Relaxed surfaces of Lu5S2 (C2/c)

Miller indices refer to the conventional cell with roughly a = 15.8 Å, b = 6.3 Å, c = 6.6 Å, beta = 98.9°. A slab's termination, or an adsorbate's site, needn't be the most stable one. Unless it was free, the lattice is the bulk crystal's, which may come from another functional.

A (100) slab with Lu3S2 beyond the crystal's formula (Lu18S8), relaxed in r2SCAN:
26
Lattice="6.3691 0 0 0 6.5648 0 0 0 27.8156" pbc="T T F"
Lu 3.579 2.528 7.791
Lu 2.79 5.81 7.791
S 5.142 0.394 7.915
S 1.227 3.677 7.915
Lu 0.745 1.414 9.445
Lu 5.624 4.697 9.445
Lu 3.932 0.738 10.509
Lu 2.437 4.021 10.509
S 2.061 1.774 12.149
S 4.308 5.057 12.149
Lu 5.986 2.907 12.328
Lu 0.383 6.189 12.328
Lu 3.833 0.531 13.908
Lu 2.536 3.813 13.908
Lu 0.383 1.437 15.488
Lu 5.986 4.72 15.488
S 4.308 2.57 15.666
S 2.061 5.852 15.666
Lu 3.932 0.324 17.307
Lu 2.437 3.606 17.307
Lu 5.624 2.93 18.371
Lu 0.745 6.212 18.371
S 5.142 0.668 19.9
S 1.227 3.95 19.9
Lu 2.79 1.816 20.025
Lu 3.579 5.099 20.025

A (100) slab with Lu3S2 beyond the crystal's formula (Lu28S12), relaxed in r2SCAN:
40
Lattice="6.5648 0 0 0 12.7383 0 0 0 26.67" pbc="T T F"
S 3.988 11.878 7.691
Lu 5.108 9.463 8.172
S 0.673 7.899 8.357
Lu 1.914 10.307 8.372
Lu 2.605 0.876 9.145
Lu 6.064 12.384 9.265
Lu 5.896 5.934 9.5
Lu 2.852 7.195 9.619
S 1.594 11.621 10.737
Lu 0.298 2.886 10.851
Lu 3.576 3.769 10.858
S 4.621 1.228 10.972
Lu 0.338 9.198 11.05
S 1.39 5.394 11.244
Lu 3.639 10.007 11.364
S 4.788 7.601 11.533
Lu 2.368 0.776 12.612
Lu 5.912 12.089 12.605
Lu 5.719 5.568 12.943
Lu 2.505 7.163 13.024
Lu 5.072 2.391 13.646
Lu 1.859 3.986 13.727
Lu 5.21 8.778 14.058
Lu 1.666 10.203 14.065
S 2.79 1.953 15.137
Lu 3.939 12.285 15.306
S 6.188 4.16 15.427
Lu 0.675 0.356 15.62
S 2.957 8.326 15.698
Lu 4.002 5.785 15.812
Lu 0.715 6.668 15.819
S 5.984 10.671 15.933
Lu 4.726 2.359 17.051
Lu 1.682 3.62 17.17
Lu 1.514 9.908 17.405
Lu 4.973 8.678 17.525
S 0.34 1.655 18.313
Lu 5.664 11.985 18.298
Lu 2.469 0.091 18.498
S 3.59 10.414 18.979

A (100) slab with LuS2 beyond the crystal's formula (Lu16S8), relaxed in r2SCAN:
24
Lattice="6.3691 0 0 0 6.5648 0 0 0 26.67" pbc="T T F"
Lu 2.8 1.729 7.957
Lu 3.569 5.011 7.957
S 5.12 0.529 8.145
S 1.249 3.811 8.145
Lu 5.691 2.699 9.483
Lu 0.679 5.982 9.483
Lu 3.568 0.301 10.89
Lu 2.801 3.583 10.89
S 1.118 1.423 11.285
S 5.251 4.705 11.285
Lu 5.565 2.425 12.889
Lu 0.804 5.708 12.889
Lu 2.381 1.87 13.781
Lu 3.989 5.152 13.781
S 4.302 2.873 15.385
S 2.067 6.155 15.385
Lu 5.986 0.712 15.78
Lu 0.383 3.995 15.78
Lu 2.506 1.596 17.187
Lu 3.863 4.878 17.187
S 4.434 0.484 18.525
S 1.935 3.766 18.525
Lu 5.984 2.567 18.713
Lu 0.385 5.849 18.713

A (100) slab with Lu26 beyond the crystal's formula (Lu46S8), relaxed in r2SCAN:
54
Lattice="9.1467 0 0 0.2766 9.1425 0 0 0 31.9127" pbc="T T F"
Lu 5.324 5.692 8.024
Lu 4.152 2.41 8.05
Lu 8.657 6.775 8.229
Lu 7.894 3.672 9.108
Lu 3.464 8.312 9.149
Lu 2.24 5.127 9.221
Lu 6.467 0.403 9.301
Lu 1.837 2.175 10.544
Lu 6.585 6.701 10.741
Lu 4.97 3.766 10.772
Lu 0.515 8.338 10.802
Lu 0.19 5.165 11.799
Lu 4.537 0.641 11.916
Lu 7.844 1.992 11.967
Lu 3.45 6.617 11.96
Lu 1.43 0.682 13.602
Lu 3.114 3.562 13.56
Lu 7.842 8.133 13.591
S 5.652 2.531 13.679
Lu 6.168 5.201 13.685
S 1.245 7.129 13.669
S 0.409 3.209 13.904
S 5.156 7.754 13.919
Lu 9.08 5.349 15.437
Lu 4.319 0.754 15.475
Lu 7.654 1.969 15.475
Lu 3.229 6.534 15.486
Lu 1.586 2.575 16.427
Lu 6.308 7.14 16.437
Lu 0.496 8.354 16.438
Lu 4.882 3.759 16.476
S 8.806 1.355 17.994
S 4.406 5.9 18.009
S 3.57 1.98 18.243
Lu 7.794 3.908 18.228
S 8.31 6.577 18.234
Lu 6.12 0.975 18.322
Lu 3.385 8.426 18.31
Lu 1.701 5.547 18.352
Lu 6.118 7.116 19.946
Lu 1.365 2.492 19.952
Lu 0.278 8.468 19.997
Lu 4.625 3.944 20.114
Lu 4.3 0.77 21.11
Lu 8.992 5.343 21.141
Lu 7.377 2.408 21.172
Lu 2.978 6.933 21.369
Lu 7.495 8.706 22.611
Lu 2.575 3.982 22.692
Lu 1.351 0.797 22.763
Lu 6.067 5.436 22.804
Lu 5.304 2.333 23.684
Lu 8.638 3.417 23.889
Lu 0.663 6.698 23.862
